Relaxed structures from a DFT study of Al on Ir's site at the 1/2⟨110⟩ edge dislocation in Ir (Fm-3m)

They can include metastable forms and reference structures, such as a clean host or a free molecule. Learned potentials proposed many of the starting structures, and made any amorphous part.

The defect in the dipole's cell (AlIr743), relaxed in PBEsol with the first 502 atoms held:
744
Lattice="42.242 0 0 0.0701 26.5451 2.3458 0 0 9.383" pbc="T T T"
Ir 19.674 1.133 0.743
Ir 2.668 1.22 0.73
Ir 16.853 1.278 0.72
Ir 5.489 1.352 0.706
Ir 8.315 1.439 0.677
Ir 11.181 1.449 0.669
Ir 14.026 1.4 0.69
Ir 28.224 7.383 0.734
Ir 30.926 7.353 0.733
Ir 33.63 7.372 0.733
Ir 36.332 7.435 0.734
Ir 25.526 7.457 0.736
Ir 39.026 7.532 0.736
Ir 22.84 7.565 0.741
Ir 41.702 7.654 0.747
Ir 25.286 0.861 0.784
Ir 22.484 0.992 0.763
Ir 42.103 1.085 0.75
Ir 20.177 7.7 0.76
Ir 2.107 7.796 0.775
Ir 17.555 7.863 0.803
Ir 4.707 7.96 0.83
Ir 7.276 8.044 0.896
Ir 9.841 8.022 0.949
Ir 12.414 8.031 0.931
Ir 14.977 8.009 0.867
Ir 6.8 3.602 1.431
Ir 9.733 3.622 1.377
Ir 12.665 3.618 1.392
Ir 26.747 3.003 1.547
Ir 23.969 3.109 1.533
Ir 37.836 3.08 1.538
Ir 21.181 3.238 1.515
Ir 40.616 3.198 1.523
Ir 1.162 3.329 1.503
Ir 18.383 3.382 1.49
Ir 3.962 3.468 1.474
Ir 15.565 3.534 1.456
Ir 26.924 9.634 1.507
Ir 24.257 9.728 1.515
Ir 40.283 9.813 1.522
Ir 0.686 9.95 1.541
Ir 21.604 9.854 1.529
Ir 21.813 16.566 1.547
Ir 29.52 2.937 1.554
Ir 32.292 2.931 1.555
Ir 35.063 2.984 1.55
Ir 18.97 10.005 1.554
Ir 3.313 10.1 1.57
Ir 5.931 10.223 1.606
Ir 13.737 10.248 1.623
Ir 16.351 10.158 1.589
Ir 8.541 10.271 1.633
Ir 11.137 10.272 1.638
Ir 19.172 16.71 1.567
Ir 3.149 16.787 1.577
Ir 16.514 16.827 1.579
Ir 5.818 16.881 1.584
Ir 8.494 16.936 1.588
Ir 11.169 16.945 1.59
Ir 13.844 16.908 1.586
Ir 8.284 5.759 2.011
Ir 11.192 5.761 1.983
Ir 14.15 5.728 2.069
Ir 17.116 5.632 2.23
Ir 5.264 5.703 2.182
Ir 30.916 5.138 2.314
Ir 25.435 5.249 2.306
Ir 28.178 5.171 2.312
Ir 33.652 5.159 2.313
Ir 36.393 5.227 2.308
Ir 39.138 5.327 2.3
Ir 22.684 5.359 2.296
Ir 41.892 5.447 2.288
Ir 19.923 5.49 2.277
Ir 2.424 5.579 2.26
Ir 22.99 12.017 2.301
Ir 20.355 12.164 2.323
Ir 1.937 12.261 2.339
Ir 20.597 18.867 2.339
Ir 21.048 25.434 2.341
Ir 1.424 25.523 2.329
Ir 4.221 25.648 2.309
Ir 18.241 25.573 2.321
Ir 7.017 25.749 2.291
Ir 15.44 25.696 2.301
Ir 9.823 25.798 2.282
Ir 12.638 25.779 2.285
Ir 17.726 12.317 2.352
Ir 4.569 12.395 2.368
Ir 15.094 12.433 2.383
Ir 7.204 12.476 2.398
Ir 9.835 12.503 2.415
Ir 12.462 12.49 2.409
Ir 17.926 18.993 2.353
Ir 4.428 19.056 2.357
Ir 7.128 19.131 2.358
Ir 15.235 19.091 2.356
Ir 9.832 19.166 2.358
Ir 12.534 19.152 2.358
Ir 23.864 25.29 2.364
Ir 6.901 1.404 3.036
Ir 12.611 1.437 3.022
Ir 9.741 1.451 3.015
Ir 26.686 0.806 3.139
Ir 23.885 0.924 3.119
Ir 40.702 1.019 3.105
Ir 21.08 1.062 3.099
Ir 1.263 1.153 3.086
Ir 18.266 1.205 3.077
Ir 4.078 1.289 3.065
Ir 15.44 1.345 3.052
Ir 26.874 7.415 3.08
Ir 29.575 7.362 3.079
Ir 32.278 7.357 3.079
Ir 34.981 7.399 3.079
Ir 24.181 7.507 3.083
Ir 37.68 7.48 3.08
Ir 21.505 7.63 3.094
Ir 40.367 7.59 3.086
Ir 0.788 7.722 3.104
Ir 18.86 7.777 3.123
Ir 3.413 7.877 3.145
Ir 21.742 14.33 3.109
Ir 19.109 14.479 3.132
Ir 3.196 14.561 3.144
Ir 16.465 14.604 3.149
Ir 19.435 21.139 3.143
Ir 2.979 21.211 3.135
Ir 5.723 21.307 3.128
Ir 13.938 21.339 3.125
Ir 16.682 21.254 3.132
Ir 8.463 21.368 3.123
Ir 11.2 21.38 3.123
Ir 16.264 7.949 3.179
Ir 5.994 8.019 3.209
Ir 13.695 8.034 3.247
Ir 5.849 14.661 3.157
Ir 8.505 14.715 3.168
Ir 11.159 14.723 3.171
Ir 13.813 14.687 3.163
Ir 22.2 21.005 3.166
Ir 8.557 8.041 3.273
Ir 11.129 8.018 3.297
Ir 8.262 3.624 3.741
Ir 11.193 3.619 3.722
Ir 19.783 3.308 3.849
Ir 2.56 3.398 3.836
Ir 5.374 3.54 3.803
Ir 16.979 3.456 3.82
Ir 14.134 3.597 3.773
Ir 30.906 2.926 3.9
Ir 28.134 2.964 3.897
Ir 33.677 2.951 3.899
Ir 36.449 3.028 3.89
Ir 25.36 3.052 3.886
Ir 39.225 3.137 3.877
Ir 22.576 3.172 3.871
Ir 42.009 3.262 3.859
Ir 25.59 9.676 3.856
Ir 22.928 9.787 3.867
Ir 20.285 9.927 3.886
Ir 41.608 9.879 3.876
Ir 2.001 10.024 3.9
Ir 17.659 10.085 3.916
Ir 4.623 10.17 3.934
Ir 20.495 16.641 3.904
Ir 4.482 16.838 3.927
Ir 17.845 16.773 3.92
Ir 7.156 16.914 3.933
Ir 9.832 16.946 3.935
Ir 12.507 16.933 3.934
Ir 15.18 16.873 3.929
Ir 1.507 23.342 3.911
Ir 20.944 23.258 3.926
Ir 18.154 23.39 3.906
Ir 4.286 23.459 3.897
Ir 7.058 23.548 3.886
Ir 15.374 23.501 3.892
Ir 9.83 23.593 3.882
Ir 12.601 23.575 3.884
Ir 15.043 10.213 3.953
Ir 7.238 10.257 3.968
Ir 9.84 10.274 3.984
Ir 12.435 10.265 3.979
Ir 9.744 5.763 4.33
Ir 6.777 5.737 4.43
Ir 12.648 5.752 4.35
Ir 15.676 5.691 4.517
Ir 24.061 5.301 4.647
Ir 37.765 5.274 4.65
Ir 21.305 5.423 4.634
Ir 40.514 5.385 4.641
Ir 1.031 5.513 4.623
Ir 3.833 5.646 4.58
Ir 18.526 5.561 4.604
Ir 24.311 11.953 4.638
Ir 5.619 25.703 4.646
Ir 14.04 25.745 4.637
Ir 8.418 25.781 4.63
Ir 11.232 25.798 4.628
Ir 29.547 5.148 4.66
Ir 32.284 5.142 4.66
Ir 26.807 5.205 4.655
Ir 35.022 5.188 4.657
Ir 21.671 12.089 4.657
Ir 0.62 12.187 4.672
Ir 19.04 12.241 4.683
Ir 3.253 12.332 4.699
Ir 5.886 12.443 4.729
Ir 16.41 12.382 4.713
Ir 13.778 12.468 4.744
Ir 21.922 18.794 4.672
Ir 19.265 18.933 4.693
Ir 3.081 19.006 4.701
Ir 16.582 19.046 4.701
Ir 5.777 19.098 4.703
Ir 13.885 19.127 4.703
Ir 8.48 19.154 4.704
Ir 11.183 19.165 4.704
Ir 22.454 25.363 4.698
Ir 19.644 25.504 4.677
Ir 42.266 25.457 4.684
Ir 2.823 25.587 4.665
Ir 16.84 25.638 4.656
Ir 8.52 12.495 4.755
Ir 11.148 12.501 4.761
Ir 19.675 1.132 5.434
Ir 42.103 1.085 5.442
Ir 2.668 1.22 5.422
Ir 16.853 1.279 5.411
Ir 5.489 1.353 5.398
Ir 8.315 1.439 5.369
Ir 11.181 1.449 5.36
Ir 14.027 1.4 5.381
Ir 28.224 7.383 5.425
Ir 30.926 7.353 5.424
Ir 33.63 7.372 5.425
Ir 36.332 7.435 5.425
Ir 25.526 7.457 5.427
Ir 39.026 7.532 5.428
Ir 22.84 7.565 5.433
Ir 41.702 7.653 5.439
Ir 23.057 14.252 5.441
Ir 25.286 0.861 5.475
Ir 22.484 0.992 5.455
Ir 20.177 7.7 5.451
Ir 2.107 7.796 5.467
Ir 17.555 7.863 5.494
Ir 4.706 7.96 5.521
Ir 20.427 14.406 5.467
Ir 1.874 14.498 5.481
Ir 17.789 14.546 5.487
Ir 4.521 14.617 5.497
Ir 7.177 14.694 5.509
Ir 9.832 14.725 5.517
Ir 12.485 14.711 5.514
Ir 15.139 14.652 5.502
Ir 20.814 21.075 5.497
Ir 18.057 21.2 5.483
Ir 4.352 21.263 5.477
Ir 7.094 21.343 5.471
Ir 15.309 21.3 5.474
Ir 9.832 21.38 5.468
Ir 12.568 21.366 5.469
Ir 7.276 8.044 5.588
Ir 9.841 8.022 5.641
Ir 12.414 8.031 5.622
Ir 14.977 8.009 5.559
Ir 15.564 3.534 6.148
Ir 6.8 3.602 6.122
Ir 9.733 3.622 6.068
Ir 12.665 3.618 6.084
Ir 29.52 2.937 6.245
Ir 32.292 2.931 6.246
Ir 26.747 3.003 6.238
Ir 35.063 2.984 6.241
Ir 23.969 3.109 6.225
Ir 37.836 3.08 6.229
Ir 21.181 3.238 6.207
Ir 40.616 3.198 6.214
Ir 1.162 3.329 6.194
Ir 18.384 3.381 6.181
Ir 3.962 3.468 6.166
Ir 26.924 9.634 6.198
Ir 24.257 9.728 6.206
Ir 40.283 9.813 6.213
Ir 0.686 9.95 6.232
Ir 21.604 9.854 6.221
Ir 18.97 10.005 6.245
Ir 21.813 16.566 6.238
Ir 2.897 23.403 6.249
Ir 16.763 23.449 6.244
Ir 5.673 23.508 6.236
Ir 13.988 23.544 6.232
Ir 8.444 23.577 6.229
Ir 11.215 23.592 6.228
Ir 3.313 10.1 6.262
Ir 5.931 10.223 6.298
Ir 13.737 10.248 6.314
Ir 16.351 10.158 6.28
Ir 8.541 10.271 6.324
Ir 11.137 10.272 6.33
Ir 19.172 16.71 6.259
Ir 3.149 16.787 6.269
Ir 16.514 16.827 6.271
Ir 5.818 16.881 6.276
Ir 8.494 16.936 6.28
Ir 11.169 16.945 6.281
Ir 13.844 16.908 6.277
Ir 22.343 23.187 6.283
Ir 19.548 23.326 6.261
Ir 8.284 5.759 6.702
Ir 11.192 5.761 6.675
Ir 14.15 5.728 6.76
Ir 17.116 5.632 6.922
Ir 5.264 5.703 6.873
Ir 30.916 5.138 7.006
Ir 25.435 5.249 6.998
Ir 28.178 5.17 7.004
Ir 33.652 5.159 7.005
Ir 36.393 5.227 7
Ir 39.138 5.327 6.992
Ir 22.684 5.359 6.987
Ir 41.892 5.447 6.98
Ir 19.923 5.49 6.968
Ir 2.424 5.579 6.952
Ir 22.99 12.017 6.993
Ir 20.355 12.164 7.015
Ir 1.936 12.261 7.031
Ir 17.726 12.317 7.043
Ir 20.597 18.867 7.031
Ir 17.926 18.993 7.044
Ir 4.428 19.056 7.048
Ir 7.128 19.131 7.049
Ir 15.235 19.091 7.048
Ir 9.832 19.166 7.05
Ir 12.534 19.152 7.049
Ir 21.048 25.434 7.033
Ir 1.424 25.523 7.02
Ir 4.221 25.648 7.001
Ir 18.241 25.573 7.013
Ir 7.017 25.749 6.983
Ir 15.441 25.696 6.992
Ir 9.823 25.798 6.973
Ir 12.638 25.779 6.977
Ir 4.569 12.395 7.059
Ir 15.094 12.433 7.075
Ir 7.204 12.476 7.089
Ir 9.835 12.503 7.106
Ir 12.462 12.49 7.101
Ir 23.864 25.29 7.055
Ir 15.44 1.345 7.743
Ir 6.901 1.405 7.728
Ir 12.611 1.437 7.714
Ir 9.741 1.451 7.706
Ir 26.686 0.806 7.831
Ir 23.885 0.924 7.811
Ir 40.702 1.019 7.797
Ir 21.08 1.062 7.791
Ir 1.264 1.153 7.778
Ir 18.266 1.205 7.769
Ir 4.078 1.289 7.756
Ir 26.874 7.415 7.772
Ir 29.575 7.362 7.77
Ir 32.278 7.357 7.77
Ir 34.981 7.399 7.771
Ir 24.181 7.507 7.775
Ir 37.68 7.48 7.772
Ir 21.505 7.63 7.786
Ir 40.367 7.59 7.777
Ir 0.788 7.722 7.796
Ir 18.86 7.777 7.815
Ir 3.413 7.877 7.837
Ir 21.742 14.33 7.801
Ir 19.109 14.479 7.824
Ir 3.196 14.561 7.835
Ir 16.465 14.604 7.841
Ir 5.849 14.661 7.849
Ir 19.435 21.139 7.835
Ir 2.979 21.211 7.827
Ir 5.723 21.307 7.819
Ir 13.938 21.339 7.817
Ir 16.682 21.254 7.824
Ir 8.463 21.368 7.815
Ir 11.2 21.38 7.814
Ir 16.264 7.949 7.87
Ir 5.994 8.019 7.9
Ir 13.695 8.034 7.938
Ir 8.505 14.715 7.86
Ir 11.159 14.723 7.863
Ir 13.813 14.687 7.855
Ir 22.2 21.005 7.857
Ir 8.558 8.041 7.964
Ir 11.129 8.018 7.988
Ir 8.262 3.625 8.433
Ir 11.194 3.619 8.413
Ir 19.783 3.308 8.541
Ir 2.56 3.398 8.527
Ir 5.374 3.54 8.494
Ir 16.979 3.456 8.511
Ir 14.134 3.597 8.465
Ir 25.59 9.676 8.547
Ir 30.906 2.926 8.592
Ir 28.134 2.964 8.589
Ir 33.677 2.951 8.591
Ir 36.449 3.028 8.582
Ir 25.359 3.052 8.578
Ir 39.225 3.137 8.568
Ir 22.576 3.172 8.562
Ir 42.009 3.262 8.551
Ir 22.928 9.787 8.558
Ir 20.285 9.927 8.577
Ir 41.608 9.879 8.567
Ir 2.001 10.024 8.591
Ir 17.659 10.085 8.608
Ir 4.623 10.17 8.625
Ir 15.043 10.213 8.644
Ir 20.495 16.641 8.596
Ir 4.482 16.838 8.619
Ir 17.845 16.773 8.612
Ir 7.156 16.914 8.624
Ir 9.832 16.946 8.627
Ir 12.507 16.933 8.625
Ir 15.18 16.873 8.62
Ir 1.507 23.342 8.603
Ir 20.944 23.258 8.617
Ir 18.154 23.39 8.598
Ir 4.286 23.459 8.588
Ir 7.058 23.548 8.577
Ir 15.374 23.501 8.583
Ir 9.83 23.593 8.574
Ir 12.601 23.575 8.575
Ir 7.238 10.257 8.659
Ir 9.84 10.274 8.675
Ir 12.435 10.265 8.671
Ir 9.744 5.764 9.022
Ir 12.648 5.752 9.041
Ir 6.776 5.737 9.122
Ir 15.676 5.691 9.209
Ir 26.807 5.205 9.347
Ir 35.022 5.188 9.348
Ir 24.061 5.301 9.339
Ir 37.765 5.274 9.342
Ir 21.305 5.423 9.326
Ir 40.515 5.385 9.332
Ir 1.031 5.513 9.315
Ir 3.833 5.646 9.271
Ir 18.526 5.561 9.295
Ir 24.311 11.953 9.33
Ir 21.671 12.089 9.349
Ir 16.84 25.638 9.348
Ir 5.619 25.703 9.337
Ir 14.04 25.745 9.329
Ir 8.418 25.781 9.322
Ir 11.232 25.798 9.319
Ir 29.547 5.148 9.351
Ir 32.284 5.142 9.352
Ir 0.62 12.187 9.363
Ir 19.04 12.241 9.374
Ir 3.253 12.332 9.39
Ir 5.886 12.443 9.421
Ir 16.41 12.382 9.404
Ir 8.52 12.495 9.446
Ir 13.777 12.468 9.436
Ir 21.922 18.794 9.363
Ir 19.265 18.933 9.385
Ir 3.081 19.006 9.393
Ir 16.582 19.046 9.392
Ir 5.777 19.098 9.395
Ir 13.885 19.127 9.395
Ir 8.48 19.154 9.395
Ir 11.183 19.165 9.395
Ir 22.454 25.363 9.389
Ir 19.644 25.504 9.369
Ir 42.266 25.457 9.375
Ir 2.823 25.587 9.356
Ir 11.148 12.501 9.452
Ir 23.057 14.252 10.132
Ir 20.427 14.406 10.159
Ir 1.874 14.498 10.172
Ir 17.789 14.546 10.179
Ir 4.521 14.617 10.188
Ir 7.177 14.694 10.201
Ir 9.832 14.725 10.209
Ir 12.485 14.711 10.206
Ir 15.139 14.652 10.194
Ir 20.814 21.075 10.189
Ir 18.057 21.2 10.175
Ir 4.352 21.263 10.168
Ir 7.094 21.343 10.162
Ir 15.309 21.3 10.166
Ir 9.832 21.38 10.16
Ir 12.568 21.366 10.161
Ir 2.897 23.403 10.941
Ir 16.763 23.449 10.936
Ir 5.673 23.508 10.928
Ir 13.988 23.544 10.924
Ir 8.444 23.577 10.92
Ir 11.215 23.592 10.92
Ir 22.343 23.187 10.975
Ir 19.548 23.326 10.952
Ir 30.9 0.718 0.807
Ir 33.708 0.745 0.805
Ir 28.085 0.765 0.803
Ir 36.503 0.831 0.786
Ir 39.302 0.954 0.768
Ir 29.598 9.582 1.502
Ir 32.273 9.575 1.501
Ir 34.949 9.613 1.506
Ir 37.622 9.697 1.511
Ir 27.056 16.294 1.475
Ir 29.668 16.26 1.452
Ir 32.267 16.251 1.459
Ir 34.852 16.251 1.482
Ir 24.439 16.412 1.514
Ir 37.463 16.381 1.517
Ir 40.092 16.522 1.545
Ir 0.49 16.666 1.566
Ir 31.002 18.506 2.129
Al 33.527 18.531 2.128
Ir 25.841 18.548 2.241
Ir 28.405 18.488 2.168
Ir 28.289 11.825 2.272
Ir 30.943 11.793 2.266
Ir 33.597 11.813 2.27
Ir 25.636 11.899 2.285
Ir 36.253 11.869 2.285
Ir 38.905 11.978 2.298
Ir 41.545 12.115 2.316
Ir 36.031 18.517 2.269
Ir 23.241 18.716 2.304
Ir 38.665 18.677 2.31
Ir 41.293 18.823 2.342
Ir 40.863 25.39 2.347
Ir 1.732 18.95 2.354
Ir 29.514 25.087 2.419
Ir 32.402 25.064 2.414
Ir 35.224 25.124 2.39
Ir 26.688 25.156 2.388
Ir 38.051 25.254 2.367
Ir 29.64 14.031 3.024
Ir 32.264 14.019 3.026
Ir 27.007 14.077 3.048
Ir 34.893 14.051 3.048
Ir 35.108 0.782 3.141
Ir 37.901 0.889 3.123
Ir 37.529 14.144 3.075
Ir 24.373 14.18 3.079
Ir 40.16 14.286 3.104
Ir 0.554 14.43 3.126
Ir 0.226 21.093 3.146
Ir 29.494 0.73 3.151
Ir 32.305 0.723 3.153
Ir 36.897 20.829 3.227
Ir 25.019 20.864 3.219
Ir 39.702 20.965 3.17
Ir 33.883 20.714 3.393
Ir 28 20.783 3.381
Ir 30.933 20.763 3.448
Ir 28.261 9.602 3.85
Ir 30.935 9.572 3.847
Ir 33.611 9.589 3.849
Ir 25.749 16.342 3.84
Ir 28.364 16.27 3.805
Ir 30.971 16.258 3.794
Ir 33.556 16.254 3.812
Ir 36.161 16.308 3.837
Ir 36.287 9.65 3.854
Ir 38.955 9.751 3.862
Ir 38.781 16.45 3.874
Ir 23.129 16.488 3.876
Ir 41.411 16.595 3.903
Ir 1.817 16.729 3.918
Ir 40.963 23.214 3.93
Ir 32.429 22.885 4.04
Ir 35.332 22.924 3.991
Ir 26.568 22.965 3.985
Ir 23.744 23.112 3.951
Ir 38.165 23.075 3.957
Ir 29.463 22.903 4.052
Ir 32.276 18.521 4.444
Ir 29.69 18.495 4.488
Ir 29.616 11.804 4.612
Ir 32.268 11.794 4.611
Ir 34.926 11.83 4.622
Ir 26.962 11.856 4.623
Ir 37.58 11.919 4.635
Ir 34.832 18.438 4.603
Ir 27.115 18.5 4.555
Ir 24.538 18.625 4.622
Ir 37.38 18.588 4.628
Ir 40.225 12.046 4.652
Ir 39.991 18.751 4.679
Ir 0.401 18.888 4.695
Ir 25.276 25.219 4.72
Ir 36.636 25.181 4.72
Ir 39.459 25.323 4.702
Ir 28.099 25.109 4.753
Ir 30.961 25.061 4.762
Ir 33.814 25.082 4.754
Ir 28.322 14.045 5.379
Ir 30.952 14.02 5.367
Ir 33.579 14.014 5.388
Ir 25.689 14.119 5.409
Ir 36.212 14.087 5.408
Ir 38.846 14.211 5.437
Ir 30.898 0.721 5.499
Ir 33.708 0.745 5.495
Ir 28.086 0.763 5.492
Ir 36.504 0.832 5.479
Ir 39.301 0.954 5.459
Ir 41.478 14.358 5.461
Ir 23.603 20.934 5.529
Ir 38.301 20.895 5.537
Ir 41.092 21.031 5.501
Ir 1.604 21.155 5.487
Ir 26.492 20.817 5.642
Ir 35.403 20.78 5.652
Ir 29.481 20.765 5.777
Ir 32.4 20.755 5.78
Ir 32.254 16.249 6.148
Ir 29.662 16.255 6.144
Ir 29.598 9.582 6.193
Ir 32.273 9.574 6.193
Ir 34.949 9.613 6.198
Ir 37.622 9.698 6.203
Ir 27.055 16.294 6.167
Ir 34.857 16.262 6.176
Ir 24.438 16.409 6.204
Ir 37.474 16.369 6.206
Ir 40.095 16.522 6.238
Ir 0.492 16.664 6.258
Ir 25.151 23.037 6.313
Ir 36.757 23 6.317
Ir 39.566 23.145 6.287
Ir 0.116 23.28 6.266
Ir 28.007 22.916 6.367
Ir 30.946 22.897 6.395
Ir 33.893 22.887 6.373
Ir 30.961 18.509 6.808
Ir 25.827 18.548 6.935
Ir 28.392 18.486 6.859
Ir 33.532 18.47 6.866
Ir 36.097 18.516 6.941
Ir 28.289 11.824 6.963
Ir 30.941 11.793 6.955
Ir 33.597 11.813 6.959
Ir 25.636 11.899 6.976
Ir 36.253 11.869 6.975
Ir 38.904 11.978 6.989
Ir 41.544 12.116 7.008
Ir 23.236 18.714 6.996
Ir 38.68 18.673 7.004
Ir 41.311 18.822 7.032
Ir 1.738 18.95 7.045
Ir 40.863 25.39 7.038
Ir 29.525 25.078 7.106
Ir 32.394 25.064 7.109
Ir 35.227 25.126 7.082
Ir 26.688 25.157 7.081
Ir 38.049 25.252 7.059
Ir 29.637 14.029 7.715
Ir 32.262 14.017 7.719
Ir 34.897 14.049 7.744
Ir 27.005 14.075 7.739
Ir 29.489 0.736 7.844
Ir 32.306 0.725 7.844
Ir 35.106 0.783 7.833
Ir 37.901 0.89 7.814
Ir 37.531 14.144 7.767
Ir 24.372 14.18 7.771
Ir 40.161 14.287 7.796
Ir 0.554 14.43 7.818
Ir 0.226 21.095 7.839
Ir 36.894 20.831 7.919
Ir 25.015 20.865 7.91
Ir 39.705 20.965 7.862
Ir 28.022 20.783 8.086
Ir 30.942 20.763 8.127
Ir 33.829 20.752 8.123
Ir 28.262 9.605 8.542
Ir 30.934 9.572 8.538
Ir 33.611 9.591 8.539
Ir 36.287 9.65 8.545
Ir 30.957 16.247 8.495
Ir 25.747 16.342 8.531
Ir 28.361 16.268 8.5
Ir 33.552 16.252 8.505
Ir 36.165 16.309 8.539
Ir 38.954 9.754 8.554
Ir 23.127 16.488 8.568
Ir 38.778 16.45 8.572
Ir 41.411 16.595 8.595
Ir 1.817 16.729 8.61
Ir 23.743 23.113 8.642
Ir 38.165 23.075 8.647
Ir 40.962 23.215 8.622
Ir 29.484 22.908 8.738
Ir 32.4 22.902 8.747
Ir 35.325 22.919 8.684
Ir 26.567 22.962 8.679
Ir 27.112 18.501 9.243
Ir 29.682 18.497 9.172
Ir 32.25 18.51 9.152
Ir 34.793 18.462 9.249
Ir 29.619 11.811 9.306
Ir 32.27 11.793 9.303
Ir 34.924 11.827 9.315
Ir 26.962 11.857 9.315
Ir 37.578 11.927 9.329
Ir 40.225 12.046 9.344
Ir 24.537 18.627 9.313
Ir 37.359 18.594 9.326
Ir 39.985 18.751 9.362
Ir 0.398 18.889 9.387
Ir 28.102 25.108 9.44
Ir 33.816 25.082 9.443
Ir 25.276 25.218 9.412
Ir 36.636 25.183 9.415
Ir 39.459 25.323 9.394
Ir 30.955 25.075 9.46
Ir 28.321 14.046 10.072
Ir 30.947 14.011 10.059
Ir 33.577 14.032 10.073
Ir 25.688 14.121 10.1
Ir 36.215 14.08 10.097
Ir 38.845 14.216 10.13
Ir 41.478 14.358 10.153
Ir 23.601 20.935 10.222
Ir 38.3 20.896 10.231
Ir 41.088 21.03 10.193
Ir 1.604 21.155 10.178
Ir 26.487 20.817 10.33
Ir 35.427 20.775 10.33
Ir 29.504 20.765 10.473
Ir 32.325 20.765 10.482
Ir 25.149 23.037 11.004
Ir 36.75 23.003 11.011
Ir 39.564 23.146 10.98
Ir 0.115 23.28 10.958
Ir 28.016 22.915 11.053
Ir 30.918 22.921 11.107
Ir 33.889 22.867 11.065
